Relaxed point defects in YNb6Sn6 (P6/mmm)

Each is one defect in a periodic cell, named by the atoms that it adds and removes. Nearby atoms may have rearranged, and its site needn't be the most stable one. Unless it was free, the lattice is the bulk crystal's, which may come from another functional.

One interstitial O atom (Nb6OSn6Y), relaxed in r2SCAN with the lattice free:
14
Lattice="-2.9173 -5.0689 0.0566 -5.8346 0 0 0 0.1087 -9.6978" pbc="T T T"
Y -5.834 -0.032 -9.679
O -2.917 -3.31 -8.464
Nb -7.329 -2.523 -7.213
Nb -4.34 -2.523 -7.213
Nb -2.917 0.014 -7.205
Sn -5.834 -0.102 -6.289
Sn -5.834 -3.291 -4.793
Sn -2.917 -1.667 -4.813
Sn -2.917 -5.007 -3.066
Nb -5.834 -4.993 -2.4
Nb -4.371 -2.464 -2.375
Nb -1.463 -2.464 -2.375
Sn -5.834 -3.393 0.006
Sn -2.917 -1.473 -0.03
